Relaxed point defects in TbCuTeS (P21/c)

Each is one defect in a periodic cell, named by the atoms that it adds and removes. Nearby atoms may have rearranged, and its site needn't be the most stable one. Unless it was free, the lattice is the bulk crystal's, which may come from another functional.

One S vacancy (Cu12S11Tb12Te12, charge +2), loosely relaxed in r2SCAN:
47
Lattice="-6.3051 7.4484 -0.3066 7.0607 0 -7.0627 -5.5495 -7.4484 -7.6759" pbc="T T T"
Tb -2.803 0.039 -13.243
Tb -0.938 -3.558 -12.894
Te 2.236 -4.547 -12.712
Cu -5.547 1.184 -11.715
S -2.518 -1.691 -11.252
S -1.472 -5.736 -11.184
S -1.538 1.71 -11.218
Cu -4.746 -1.213 -11.102
Cu 1.469 -1.186 -10.763
Tb -3.126 -3.797 -9.756
Te -6.147 -2.963 -9.804
Tb -7.677 -0.311 -9.653
Tb -3.067 3.514 -9.574
Te 0.068 -2.972 -9.41
Te -4.64 0.748 -9.276
Tb -1.354 -0.155 -9.163
Te -4.362 -6.555 -9.101
Te 1.684 0.771 -8.942
Cu -5.973 -4.849 -7.971
Cu -5.617 2.68 -8.016
S -9.227 -2.058 -7.887
Cu 0.331 2.569 -7.671
S -2.888 -2.121 -7.531
S -1.877 1.997 -7.509
Cu -5.156 -2.527 -7.392
S 3.371 -2.029 -7.249
S 4.46 1.993 -7.222
Cu 1.15 -2.441 -7.02
Cu 1.181 4.865 -7.038
Te -6.569 -0.748 -6.148
Tb -3.47 0.153 -5.921
Te -0.24 6.622 -5.779
Te -0.207 -0.745 -5.652
Tb 2.866 0.157 -5.606
Te -5.023 2.899 -5.571
Tb -1.732 3.874 -5.498
Te 1.389 2.913 -5.267
Tb -1.695 -3.384 -5.247
Cu -6.404 1.133 -4.283
Cu -0.014 1.261 -3.853
S -3.319 5.682 -3.914
S -3.36 -1.688 -3.828
S -2.251 1.705 -3.821
Cu 0.851 -1.04 -3.237
Te -6.903 4.56 -2.389
Tb -3.853 3.487 -2.217
Tb -2.136 -0.172 -1.797

One S vacancy (Cu12S11Tb12Te12, charge +1, atomic moments summing to 0.5 μB), loosely relaxed in r2SCAN:
47
Lattice="-6.3051 7.4484 -0.3066 7.0607 0 -7.0627 -5.5495 -7.4484 -7.6759" pbc="T T T"
Tb -2.765 0.084 -13.246
Tb -0.934 -3.561 -12.88
Te 2.212 -4.553 -12.709
Cu -5.56 1.19 -11.702
S -1.477 -5.731 -11.194
S -2.514 -1.705 -11.239
S -1.534 1.693 -11.208
Cu -4.715 -1.157 -11.056
Cu 1.529 -1.179 -10.788
Te -6.128 -2.928 -9.8
Tb -3.047 -3.831 -9.65
Tb -3.106 3.524 -9.572
Tb -7.661 -0.226 -9.546
Te 0.11 -2.925 -9.434
Te -4.427 -6.567 -9.162
Tb -1.336 -0.152 -9.165
Te -4.685 0.818 -9.242
Te 1.701 0.778 -8.957
Cu -5.975 -4.849 -7.991
Cu -5.984 2.656 -7.992
S -9.223 -2.044 -7.865
Cu 0.339 2.572 -7.671
S -2.885 -2.069 -7.532
S -1.874 2.002 -7.518
Cu -5.131 -2.549 -7.392
S 3.37 -2.027 -7.249
S 4.452 1.999 -7.213
Cu 1.155 -2.51 -7.031
Cu 1.185 4.861 -7.04
Te -6.542 -0.778 -6.145
Tb -3.454 0.144 -5.908
Te -0.223 6.619 -5.768
Te -0.197 -0.773 -5.695
Tb 2.87 0.148 -5.586
Te -5.005 2.866 -5.617
Tb -1.729 3.881 -5.497
Tb -1.696 -3.477 -5.342
Te 1.377 2.905 -5.267
Cu -6.39 1.128 -4.294
Cu -0.045 1.219 -3.898
S -3.279 5.707 -3.878
S -3.315 -1.709 -3.84
S -2.266 1.711 -3.826
Cu 0.856 -1.077 -3.286
Te -6.894 4.556 -2.395
Tb -3.839 3.511 -2.213
Tb -2.109 -0.166 -1.797

One Te vacancy (Cu12S12Tb12Te11, charge +2), loosely relaxed in r2SCAN:
47
Lattice="-6.3051 7.4484 -0.3066 7.0607 0 -7.0627 -5.5495 -7.4484 -7.6759" pbc="T T T"
Te -5.605 -0.616 -13.605
Tb -2.506 0.061 -13.236
Tb -1.235 -3.577 -12.857
Cu -5.806 0.86 -11.588
S -1.531 -5.715 -11.183
S -2.478 -1.715 -11.168
Cu -4.641 -1.247 -11.248
S -1.659 1.776 -11.231
Cu 1.633 -1.19 -10.733
Te -6.066 -2.795 -9.776
Tb -3.063 -3.886 -9.491
Te 0.25 -2.97 -9.471
Tb -7.703 -0.159 -9.45
Tb -3.009 3.556 -9.425
Te -4.668 0.857 -9.32
Te -4.537 -6.695 -9.219
Tb -1.302 -0.19 -9.117
Te 1.669 0.796 -9.011
Cu -6.305 -5.024 -8.735
Cu -4.929 -1.365 -7.962
S -9.211 -2.044 -7.892
Cu -6.031 2.575 -7.942
S -8.239 2.014 -7.715
Cu 0.331 2.568 -7.662
S -2.815 -2.014 -7.496
S -1.862 1.969 -7.44
S 4.367 2.006 -7.186
S 3.387 -1.999 -7.145
Cu 1.185 -2.62 -7.019
Cu 1.211 4.85 -7.02
Te -6.506 -1.012 -6.016
Tb -3.33 0.116 -5.761
Te -0.137 -0.778 -5.749
Te -4.953 2.814 -5.558
Tb 2.821 0.163 -5.527
Tb -1.548 -3.532 -5.399
Tb -1.689 3.939 -5.426
Te 1.313 2.915 -5.249
Cu -6.512 1.051 -4.376
S -3.268 -1.844 -3.862
Cu -0.045 1.158 -3.871
S -2.233 1.73 -3.752
S -3.272 5.718 -3.845
Cu 0.828 -1.185 -3.358
Te -6.892 4.52 -2.367
Tb -3.882 3.515 -2.217
Tb -2.173 -0.231 -1.772

One Tb vacancy (Cu12S12Tb11Te12, charge -3), relaxed in r2SCAN:
47
Lattice="-6.3051 7.4484 -0.3066 7.0607 0 -7.0627 -5.5495 -7.4484 -7.6759" pbc="T T T"
Tb -0.947 -3.486 -12.813
Te 2.083 -4.58 -12.642
Cu -5.66 1.11 -11.684
S -1.544 -5.751 -11.155
S -2.526 -1.818 -11.211
Cu -4.68 -1.165 -11.115
S -1.48 1.796 -11.148
Cu 1.629 -1.125 -10.788
Te -6.142 -2.871 -9.73
Tb -3.088 -3.882 -9.57
Tb -3.052 3.537 -9.618
Te 0.21 -2.856 -9.506
Te -4.618 -6.646 -9.277
Tb -7.75 -0.146 -9.313
Tb -1.419 -0.142 -9.316
Te -4.605 0.799 -9.298
Te 1.694 0.827 -8.973
Cu -5.937 2.626 -8.058
Cu -5.988 -4.852 -7.98
S -9.214 -2.09 -7.857
S -8.131 2.109 -7.88
Cu 0.316 2.593 -7.656
S -2.899 -1.987 -7.56
S -1.889 2.006 -7.515
Cu -5.087 -2.601 -7.277
S 3.397 -2.03 -7.261
S 4.423 1.985 -7.172
Cu 1.192 -2.558 -7.091
Cu 1.187 4.88 -7.028
Te -6.485 -0.761 -6.125
Tb -3.462 0.15 -5.92
Te -0.197 -0.843 -5.769
Te -0.272 6.593 -5.761
Te -4.957 2.907 -5.625
Tb -1.798 -3.62 -5.525
Tb 2.917 0.113 -5.534
Tb -1.734 3.903 -5.471
Te 1.341 2.866 -5.287
Cu -6.378 1.16 -4.323
Cu -0.087 1.163 -3.975
S -3.235 -1.695 -3.871
S -2.294 1.711 -3.814
S -3.293 5.718 -3.814
Cu 0.812 -1.157 -3.402
Te -6.886 4.551 -2.374
Tb -3.823 3.563 -2.14
Tb -2.064 -0.15 -1.766

One Tb vacancy (Cu12S12Tb11Te12, charge -2, atomic moments summing to 0.8 μB), relaxed in r2SCAN:
47
Lattice="-6.3051 7.4484 -0.3066 7.0607 0 -7.0627 -5.5495 -7.4484 -7.6759" pbc="T T T"
Tb -0.974 -3.494 -12.834
Te 2.078 -4.607 -12.686
Cu -5.667 1.143 -11.697
S -1.547 -5.749 -11.151
S -2.514 -1.829 -11.207
Cu -4.659 -1.17 -11.118
S -1.477 1.836 -11.136
Cu 1.636 -1.133 -10.794
Te -6.131 -2.871 -9.736
Tb -3.077 -3.89 -9.562
Tb -3.047 3.549 -9.59
Te 0.214 -2.836 -9.487
Te -4.624 -6.643 -9.281
Tb -7.752 -0.153 -9.314
Tb -1.43 -0.131 -9.326
Te -4.611 0.807 -9.318
Te 1.674 0.835 -8.992
Cu -5.94 2.624 -8.061
Cu -6.002 -4.865 -7.998
S -9.218 -2.085 -7.86
S -8.128 2.095 -7.873
S -2.9 -1.971 -7.572
Cu 0.305 2.586 -7.649
S -1.895 1.999 -7.516
Cu -5.083 -2.598 -7.281
S 3.408 -2.006 -7.247
S 4.412 1.968 -7.178
Cu 1.204 -2.545 -7.09
Cu 1.189 4.89 -7.015
Te -6.482 -0.776 -6.113
Tb -3.456 0.152 -5.911
Te -0.182 -0.847 -5.753
Te -0.254 6.599 -5.754
Te -4.962 2.906 -5.634
Tb -1.782 -3.608 -5.538
Tb 2.909 0.116 -5.517
Tb -1.74 3.892 -5.464
Te 1.336 2.856 -5.295
Cu -6.382 1.166 -4.326
Cu -0.09 1.158 -3.97
S -3.238 -1.719 -3.872
S -2.295 1.709 -3.814
S -3.293 5.706 -3.811
Cu 0.813 -1.177 -3.381
Te -6.876 4.562 -2.337
Tb -3.818 3.557 -2.141
Tb -2.079 -0.151 -1.784

One Cu vacancy (Cu11S12Tb12Te12, charge -1), loosely relaxed in r2SCAN:
47
Lattice="-6.3051 7.4484 -0.3066 7.0607 0 -7.0627 -5.5495 -7.4484 -7.6759" pbc="T T T"
Tb -2.652 0.192 -13.203
Te 2.09 -4.501 -12.78
Tb -0.937 -3.547 -12.817
Cu -5.549 1.217 -11.703
S -1.49 -5.739 -11.163
S -2.515 -1.714 -11.205
S -1.545 1.755 -11.165
Cu -4.719 -1.145 -11.068
Cu 1.596 -1.16 -10.775
Te -6.155 -2.913 -9.846
Tb -3.069 3.547 -9.552
Tb -3.117 -3.864 -9.524
Te 0.198 -2.915 -9.474
Tb -7.624 -0.171 -9.442
Te -4.603 -6.637 -9.28
Te -4.603 0.802 -9.277
Tb -1.322 -0.17 -9.125
Te 1.7 0.826 -8.999
Cu -6.008 -4.814 -8.061
Cu -5.981 2.575 -7.988
S -9.216 -2.007 -7.828
S -8.186 2.014 -7.819
Cu 0.333 2.577 -7.666
S -2.902 -1.985 -7.576
S -1.88 2.023 -7.475
S 3.395 -2.013 -7.204
S 4.414 2.022 -7.194
Cu 1.19 -2.587 -7.052
Cu 1.194 4.862 -7.043
Te -6.469 -0.845 -6.126
Tb -3.483 0.133 -5.918
Te -0.191 -0.801 -5.79
Te -0.184 6.655 -5.793
Tb 2.878 0.152 -5.552
Te -4.99 2.897 -5.578
Tb -1.768 -3.516 -5.523
Tb -1.682 3.916 -5.381
Te 1.372 2.89 -5.279
Cu -6.437 1.082 -4.364
Cu -0.08 1.169 -3.985
S -3.262 -1.717 -3.848
S -2.294 1.675 -3.831
S -3.296 5.75 -3.84
Cu 0.807 -1.15 -3.397
Te -6.889 4.549 -2.382
Tb -3.811 3.562 -2.183
Tb -2.089 -0.155 -1.771

One interstitial S atom (Cu12S13Tb12Te12, charge -2), loosely relaxed in r2SCAN:
49
Lattice="-6.3051 7.4484 -0.3066 7.0607 0 -7.0627 -5.5495 -7.4484 -7.6759" pbc="T T T"
Tb -2.744 0.155 -13.182
Tb -1.057 -3.589 -12.916
Te 2.034 -4.59 -12.651
Cu -5.69 1.196 -11.605
S -1.602 -5.798 -11.152
S -2.687 -1.725 -11.246
S -1.665 1.722 -11.146
Cu -4.838 -1.105 -11.015
Cu 1.638 -1.18 -10.752
Te -0.034 -2.981 -10.106
Te -6.134 -2.952 -9.724
Tb -3.057 -3.909 -9.529
Tb -7.669 -0.21 -9.388
Tb -3.494 3.667 -9.319
Te -4.572 -6.643 -9.154
Tb -1.437 -0.221 -9.2
Te -4.671 0.732 -9.219
Te 1.494 0.749 -8.953
Cu -6.348 2.526 -8.63
Cu -6.044 -4.885 -7.942
S -9.273 -2 -7.824
S -8.29 1.965 -7.749
Cu 0.182 2.59 -7.671
Cu 1.29 -1.293 -7.568
S -2.804 -2.053 -7.483
Cu -5.008 -2.666 -7.368
S -2.003 2.005 -7.433
S 3.599 -1.831 -7.233
S 4.389 1.891 -7.207
S 0.935 -3.401 -7.086
Cu 1.136 4.85 -7.05
Te -6.456 -0.848 -6.209
Tb -3.358 0.117 -5.736
Te -0.198 6.624 -5.734
Tb -1.356 -3.651 -5.458
Te -0.211 -0.747 -5.489
Tb 2.922 0.141 -5.473
Tb -1.739 3.878 -5.443
Te 1.348 2.865 -5.332
Te -4.93 2.634 -4.868
Cu -6.658 0.868 -4.287
Cu 0.056 1.201 -3.855
S -3.263 -1.787 -3.769
S -3.216 5.683 -3.815
S -2.148 1.724 -3.705
Cu 0.939 -1.176 -3.231
Te -6.835 4.491 -2.383
Tb -3.776 3.496 -2.148
Tb -1.928 -0.213 -1.804

One interstitial S atom (Cu12S13Tb12Te12, charge -1, atomic moments summing to 0.7 μB), loosely relaxed in r2SCAN:
49
Lattice="-6.3051 7.4484 -0.3066 7.0607 0 -7.0627 -5.5495 -7.4484 -7.6759" pbc="T T T"
Tb -2.759 0.152 -13.174
Tb -1.005 -3.559 -12.837
Te 2.048 -4.568 -12.642
Cu -5.68 1.196 -11.62
S -2.645 -1.738 -11.22
S -1.582 -5.762 -11.14
S -1.679 1.729 -11.121
Cu -4.818 -1.133 -11.045
Cu 1.668 -1.155 -10.837
Te 0.044 -2.898 -9.889
Te -6.149 -2.949 -9.741
Tb -3.094 -3.921 -9.527
Tb -7.686 -0.21 -9.394
Tb -3.357 3.6 -9.364
Te -4.66 0.719 -9.254
Te -4.576 -6.653 -9.213
Tb -1.455 -0.189 -9.156
Te 1.533 0.777 -8.976
Cu -6.322 2.453 -8.559
Cu -6.017 -4.905 -7.949
S -9.265 -2.005 -7.796
S -8.319 1.958 -7.757
Cu 1.256 -1.398 -7.666
Cu 0.204 2.592 -7.679
S -2.855 -2.06 -7.487
Cu -5.066 -2.652 -7.372
S -1.99 2.022 -7.417
S 3.545 -1.847 -7.25
S 4.397 1.94 -7.181
S -5.36 3.912 -7.247
Cu 1.139 4.849 -7.052
Te -6.471 -0.815 -6.204
Te -0.198 6.64 -5.753
Tb -3.345 0.107 -5.746
Te -0.226 -0.754 -5.589
Tb 2.919 0.156 -5.484
Tb -1.478 -3.634 -5.447
Tb -1.679 3.9 -5.411
Te 1.353 2.874 -5.32
Te -4.946 2.658 -4.901
Cu -6.664 0.903 -4.27
Cu 0.019 1.165 -3.915
S -3.243 -1.788 -3.781
S -3.228 5.694 -3.833
S -2.174 1.722 -3.717
Cu 0.906 -1.207 -3.31
Te -6.849 4.499 -2.387
Tb -3.769 3.534 -2.135
Tb -1.957 -0.189 -1.78

One interstitial Te atom (Cu12S12Tb12Te13, charge -2), relaxed in r2SCAN:
49
Lattice="-6.3051 7.4484 -0.3066 7.0607 0 -7.0627 -5.5495 -7.4484 -7.6759" pbc="T T T"
Te 1.687 -5.729 -13.156
Tb -2.247 0.039 -13.152
Tb -0.703 -3.555 -12.848
Cu -5.864 0.906 -11.463
S -1.598 -5.685 -11.152
S -2.365 -1.78 -11.234
S -1.426 1.77 -11.165
Cu -4.488 -1.053 -11.101
Cu 1.743 -1.076 -10.645
Te -6.111 -2.816 -10.043
Tb -3.105 -3.835 -9.578
Tb -2.919 3.669 -9.485
Te 0.223 -2.825 -9.386
Tb -7.712 -0.12 -9.415
Te -4.564 0.922 -9.284
Tb -1.324 -0.119 -9.186
Te 1.673 0.87 -8.909
Cu -6.144 -4.654 -8.288
Cu -6.039 2.618 -7.967
S -9.139 -2.025 -7.874
S -8.242 2.101 -7.789
Cu 0.309 2.657 -7.678
Cu -5.099 -2.514 -7.587
S -2.868 -1.918 -7.608
S -1.865 2.017 -7.495
S 3.391 -1.952 -7.188
S 4.306 2.111 -7.215
Cu 1.287 4.867 -7.082
Cu 1.226 -2.607 -7.023
Te -6.411 -0.725 -6.253
Te -0.151 -0.75 -5.873
Tb -3.365 0.201 -5.902
Te -0.281 6.362 -5.714
Te -4.924 2.908 -5.565
Tb 2.855 0.188 -5.517
Tb -1.817 3.82 -5.459
Tb -1.591 -3.434 -5.432
Te 1.341 2.916 -5.296
Te -4.559 -3.47 -5.007
Cu -6.326 1.073 -4.322
Cu -0.13 1.179 -4.084
S -2.307 1.741 -3.773
S -3.339 5.776 -3.847
S -3.064 -1.429 -3.715
Cu 0.782 -1.103 -3.446
Te -6.872 4.598 -2.406
Tb -3.842 3.585 -2.224
Te 0.892 0.863 -1.721
Tb -2.058 -0.047 -1.649

One interstitial Te atom (Cu12S12Tb12Te13, charge -1, atomic moments summing to 0.6 μB), loosely relaxed in r2SCAN:
49
Lattice="-6.3051 7.4484 -0.3066 7.0607 0 -7.0627 -5.5495 -7.4484 -7.6759" pbc="T T T"
Te 1.717 -5.703 -13.215
Tb -2.254 0.03 -13.133
Tb -0.748 -3.567 -12.836
Cu -5.886 0.893 -11.558
S -1.605 -5.681 -11.155
S -2.38 -1.79 -11.224
S -1.462 1.771 -11.155
Cu -4.503 -1.077 -11.094
Cu 1.696 -1.051 -10.674
Te -6.097 -2.799 -9.933
Tb -3.043 -3.84 -9.549
Tb -2.939 3.661 -9.483
Te 0.214 -2.83 -9.395
Tb -7.699 -0.099 -9.414
Te -4.586 0.932 -9.348
Tb -1.319 -0.121 -9.177
Te 1.676 0.874 -8.933
Cu -6.127 -4.707 -8.309
Cu -6.033 2.612 -7.971
S -9.133 -2.024 -7.861
S -8.236 2.097 -7.762
Cu 0.304 2.651 -7.684
Cu -5.075 -2.483 -7.559
S -2.859 -1.904 -7.59
S -1.873 2.017 -7.498
S 3.394 -1.957 -7.185
S 4.3 2.094 -7.211
Cu 1.289 4.87 -7.096
Cu 1.223 -2.608 -7.038
Te -6.413 -0.707 -6.217
Te -0.146 -0.757 -5.87
Tb -3.356 0.222 -5.889
Te -0.273 6.362 -5.721
Te -4.918 2.907 -5.577
Tb 2.842 0.178 -5.512
Tb -1.805 3.816 -5.45
Tb -1.579 -3.43 -5.417
Te 1.341 2.917 -5.31
Te -4.563 -3.461 -5.008
Cu -6.358 1.147 -4.308
Cu -0.122 1.176 -4.096
S -2.294 1.749 -3.761
S -3.309 5.76 -3.833
S -3.092 -1.416 -3.712
Cu 0.804 -1.137 -3.459
Te -6.879 4.595 -2.416
Tb -3.853 3.579 -2.216
Te 0.914 0.842 -1.749
Tb -2.041 -0.065 -1.643

One interstitial Tb atom (Cu12S12Tb13Te12, charge +3), loosely relaxed in r2SCAN:
49
Lattice="-6.3051 7.4484 -0.3066 7.0607 0 -7.0627 -5.5495 -7.4484 -7.6759" pbc="T T T"
Te -5.591 -0.706 -13.38
Tb -2.504 0.111 -12.933
Tb -1.095 -3.462 -12.633
Te 2.161 -4.429 -12.118
Cu -5.682 1.147 -11.526
S -1.558 -5.736 -11.09
S -2.62 -1.741 -11.042
S -1.433 1.711 -11.001
Cu -4.807 -1.125 -10.865
Cu 1.612 -1.134 -10.614
Tb -3.034 3.503 -9.485
Tb -2.865 -3.85 -9.37
Te 0.168 -2.913 -9.391
Tb -7.687 -0.146 -9.383
Te -6.061 -2.848 -9.292
Te -4.665 0.809 -9.111
Tb -1.312 -0.175 -9.03
Te 1.717 0.817 -8.86
Cu -6.162 2.555 -7.929
S -9.231 -1.967 -7.742
S -8.366 1.945 -7.657
Cu 0.289 2.588 -7.621
Tb -5.826 -5.447 -7.521
S -2.899 -2.026 -7.365
S -1.888 1.972 -7.432
S 3.439 -1.991 -7.192
Cu 1.332 -2.761 -7.054
S 4.228 2.026 -7.065
Cu 1.202 4.851 -6.998
Cu -5.038 -2.655 -6.947
Te -0.115 -0.949 -5.979
Te -6.506 -0.8 -5.952
Tb -3.454 0.159 -5.809
Tb 2.826 0.123 -5.477
Te -4.969 2.854 -5.546
Tb -1.76 3.895 -5.529
Tb -1.658 -3.559 -5.33
Te 1.337 2.926 -5.241
Cu -0.18 0.748 -4.266
Cu -6.327 1.126 -4.189
Cu -5.427 5.909 -3.906
S -3.265 -1.72 -3.826
S -2.222 1.776 -3.753
S -3.146 5.633 -3.818
Cu 0.003 2.71 -3.04
Te -6.917 4.559 -2.312
Tb -3.868 3.586 -2.118
Te 1.011 0.545 -1.955
Tb -2.291 -0.235 -1.852

One interstitial Cu atom (Cu13S12Tb12Te12, charge +1), relaxed in r2SCAN:
49
Lattice="-6.3051 7.4484 -0.3066 7.0607 0 -7.0627 -5.5495 -7.4484 -7.6759" pbc="T T T"
Tb -2.753 0.107 -13.207
Tb -1.016 -3.606 -12.849
Te 2.052 -4.591 -12.636
Cu -5.625 1.111 -11.61
S -2.52 -1.79 -11.188
S -1.621 1.66 -11.161
S -1.507 -5.727 -11.1
Cu -4.717 -1.218 -11.012
Cu 1.559 -1.202 -10.688
Te -6.172 -2.952 -9.747
Tb -3.131 -3.944 -9.527
Tb -3.081 3.497 -9.52
Te 0.196 -3.001 -9.354
Tb -7.677 -0.193 -9.403
Te -4.613 -6.691 -9.259
Te -4.589 0.745 -9.243
Tb -1.397 -0.192 -9.149
Te 1.584 1.03 -9.119
Cu -6.016 -4.918 -7.969
Cu 1.543 -1.117 -8.004
S -9.268 -2.041 -7.815
S -8.265 1.944 -7.753
Cu -6.048 2.238 -7.802
Cu 0.199 2.624 -7.635
S -2.925 -2.068 -7.511
S -1.948 1.974 -7.455
Cu -5.116 -2.651 -7.349
S 3.432 -2.033 -7.204
S 4.397 1.936 -7.182
Cu 1.136 4.847 -7.063
Cu 0.823 -2.966 -6.814
Te -6.536 -0.911 -6.077
Tb -3.473 0.087 -5.859
Te -0.193 -0.835 -5.784
Te -0.212 6.593 -5.719
Tb -1.819 -3.615 -5.41
Tb 2.951 0.138 -5.448
Te -4.97 2.786 -5.425
Tb -1.707 3.832 -5.4
Te 1.358 2.851 -5.299
Cu -6.528 1.023 -4.373
Cu -0.061 1.147 -3.978
S -3.302 -1.744 -3.822
S -2.265 1.647 -3.791
S -3.283 5.697 -3.818
Cu 0.825 -1.18 -3.39
Te -6.892 4.513 -2.424
Tb -3.763 3.57 -2.151
Tb -2.061 -0.213 -1.769

S in place of one Tb atom (Cu12S13Tb11Te12, charge -1), loosely relaxed in r2SCAN:
48
Lattice="-6.3051 7.4484 -0.3066 7.0607 0 -7.0627 -5.5495 -7.4484 -7.6759" pbc="T T T"
Tb -1.153 -3.521 -12.936
S -4.065 0.398 -12.863
Te 1.923 -4.342 -12.809
Cu -5.574 1.288 -11.451
S -1.47 -5.787 -11.18
S -2.372 -1.873 -11.112
S -1.582 1.739 -11.138
Cu -4.371 -0.919 -10.981
Cu 1.638 -1.147 -10.788
Te -6.021 -2.792 -9.945
Tb -2.963 -3.935 -9.493
Tb -2.956 3.518 -9.5
Te 0.329 -2.888 -9.384
Te -4.622 -6.597 -9.291
Tb -7.756 -0.166 -9.304
Tb -1.321 -0.18 -9.219
Te -4.601 0.831 -9.027
Te 1.705 0.775 -8.991
Cu -6.049 -4.715 -8.114
S -9.246 -2.068 -7.957
Cu -6.015 2.658 -7.9
S -8.166 2.031 -7.751
Cu 0.35 2.574 -7.731
Cu -5.029 -2.386 -7.553
S -2.798 -2.026 -7.52
S -1.82 1.998 -7.458
S 4.387 2.019 -7.281
S 3.491 -2.004 -7.175
Cu 1.201 4.824 -7.145
Cu 1.298 -2.606 -6.981
Te -0.364 6.62 -6.261
Te -6.502 -0.908 -6.078
Tb -3.419 0.112 -5.911
Te -0.143 -0.829 -5.778
Tb 2.828 0.165 -5.56
Te -4.955 2.868 -5.503
Tb -1.684 -3.621 -5.431
Tb -1.711 3.848 -5.394
Te 1.331 2.921 -5.323
Cu -6.469 1.105 -4.324
Cu -0.039 1.158 -4.006
S -3.238 -1.757 -3.873
S -3.259 5.75 -3.852
S -2.25 1.689 -3.845
Cu 0.854 -1.119 -3.372
Te -6.869 4.517 -2.493
Tb -3.863 3.54 -2.244
Tb -2.065 -0.14 -1.852

S in place of one Tb atom (Cu12S13Tb11Te12, charge -3), loosely relaxed in r2SCAN:
48
Lattice="-6.3051 7.4484 -0.3066 7.0607 0 -7.0627 -5.5495 -7.4484 -7.6759" pbc="T T T"
S -4.087 1.255 -13.316
Tb -1.053 -3.443 -12.844
Te 2.141 -3.946 -12.306
Cu -5.684 0.817 -11.706
S -1.465 -5.736 -11.178
S -2.57 -1.835 -11.225
S -1.448 1.864 -11.182
Cu -4.78 -1.409 -11.052
Cu 1.655 -1.112 -10.789
Tb -3.038 -3.901 -9.55
Tb -2.999 3.572 -9.618
Te -6.12 -2.998 -9.541
Te 0.21 -2.787 -9.438
Tb -1.41 -0.115 -9.412
Te -4.593 0.8 -9.357
Tb -7.712 -0.127 -9.327
Te 1.725 0.828 -8.985
Cu -5.921 2.602 -8.085
S -9.223 -2.061 -7.878
S -8.122 2.145 -7.85
Cu -5.89 -5.099 -7.775
Cu 0.331 2.573 -7.701
S -2.795 -1.906 -7.606
S -1.865 1.936 -7.572
Cu -4.983 -2.492 -7.328
S 3.39 -2.033 -7.287
Cu 1.206 -2.599 -7.063
S 4.468 1.943 -7.104
Cu 1.199 4.845 -7.104
Te -6.498 -0.725 -6.124
Tb -3.439 0.154 -5.952
Te -0.116 -0.812 -5.788
Te -0.387 6.292 -5.71
Te -4.92 2.886 -5.64
Tb -1.691 -3.515 -5.522
Tb 2.941 0.072 -5.485
Tb -1.844 3.732 -5.538
Te 1.365 2.829 -5.344
Cu -6.361 1.169 -4.318
Cu -0.067 1.168 -3.991
S -3.165 -1.593 -3.846
S -2.263 1.689 -3.789
S -3.233 5.646 -3.787
Cu 0.873 -1.204 -3.436
Te -6.869 4.551 -2.415
Tb -3.777 3.532 -2.105
Tb -2.013 -0.15 -1.726
Te 1.004 0.767 -1.705

S in place of one Tb atom (Cu12S13Tb11Te12, charge -5), loosely relaxed in r2SCAN:
48
Lattice="-6.3051 7.4484 -0.3066 7.0607 0 -7.0627 -5.5495 -7.4484 -7.6759" pbc="T T T"
Tb -0.899 -3.588 -12.72
Te 2.05 -4.536 -12.639
Cu -5.696 1.132 -11.667
S -2.468 -1.861 -11.195
S -1.572 -5.718 -11.117
Cu -4.614 -1.164 -11.129
S -1.434 1.853 -11.141
Cu 1.7 -1.072 -10.788
Te -6.166 -2.816 -9.717
Tb -3.162 -3.863 -9.598
Te 0.3 -2.776 -9.55
Tb -2.994 3.555 -9.623
Te -4.511 0.819 -9.358
Tb -1.447 -0.1 -9.321
Te 1.656 0.814 -8.96
Tb -8.284 -0.172 -8.602
Cu -5.705 2.699 -8.126
Cu -6.033 -4.837 -8.007
S -9.269 -2.548 -7.794
S -1.618 -5.013 -7.693
S -2.893 -1.945 -7.59
Cu 0.295 2.569 -7.649
S -1.897 2.029 -7.482
Cu -5.055 -2.613 -7.319
S 3.469 -2.017 -7.262
S 4.42 1.859 -7.161
Cu 1.28 -2.509 -7.113
Cu 1.074 4.834 -6.987
S -9.773 0.263 -6.728
Te -6.411 -0.763 -6.1
Tb -3.465 0.174 -5.959
Te -0.179 -0.835 -5.848
Te -0.293 6.57 -5.683
Te -4.926 2.921 -5.647
Tb -1.76 -3.55 -5.512
Tb 2.967 0.082 -5.433
Tb -1.739 3.91 -5.428
Te 1.271 2.813 -5.25
Cu -6.349 1.208 -4.332
Cu -0.137 1.102 -4.024
S -3.193 -1.671 -3.908
S -2.322 1.674 -3.838
S -3.338 5.68 -3.763
Cu 0.778 -1.198 -3.466
Te -6.879 4.535 -2.383
Tb -3.796 3.428 -2.232
Tb -2.044 -0.173 -1.769
Te 0.858 0.813 -1.665

S in place of one Tb atom (Cu12S13Tb11Te12, charge -2, atomic moments summing to 0.8 μB), loosely relaxed in r2SCAN:
48
Lattice="-6.3051 7.4484 -0.3066 7.0607 0 -7.0627 -5.5495 -7.4484 -7.6759" pbc="T T T"
Tb -1.025 -3.493 -12.922
S -4.148 0.079 -12.767
Cu -5.538 1.338 -11.54
S -1.456 -5.777 -11.193
S -2.286 -1.929 -11.075
S -1.574 1.742 -11.133
Cu -4.358 -1.101 -10.884
Cu 1.617 -1.134 -10.785
Te -6.041 -2.817 -9.903
Tb -2.983 -3.932 -9.493
Tb -3.004 3.518 -9.547
Te 0.319 -2.873 -9.354
Te -4.607 -6.596 -9.291
Tb -7.736 -0.149 -9.307
Tb -1.328 -0.163 -9.219
Te -4.594 0.832 -9.071
Te 1.725 0.796 -8.987
Cu -5.998 -4.763 -8.065
S -9.228 -2.076 -7.951
Cu -5.959 2.631 -7.886
S -8.134 2.072 -7.79
Cu 0.331 2.55 -7.738
Cu -5.089 -2.397 -7.468
S -2.839 -1.992 -7.533
S -1.845 2.019 -7.472
S 4.41 2.034 -7.267
S 3.451 -2.001 -7.224
Cu 1.208 4.767 -7.202
Cu 1.269 -2.581 -6.969
Te -0.418 6.537 -6.31
Te -6.53 -0.779 -6.095
Tb -3.476 0.154 -5.937
Te -0.17 -0.809 -5.777
Te -5.058 -4.308 -5.694
Tb 2.838 0.179 -5.566
Tb -1.746 -3.613 -5.451
Te -4.937 2.915 -5.488
Tb -1.737 3.855 -5.428
Te 1.339 2.94 -5.32
Cu -6.447 1.168 -4.306
Cu -0.027 1.181 -4.006
S -3.253 -1.718 -3.884
S -2.248 1.699 -3.851
S -3.25 5.767 -3.854
Cu 0.856 -1.102 -3.382
Te -6.883 4.53 -2.528
Tb -3.851 3.553 -2.24
Tb -2.069 -0.133 -1.858
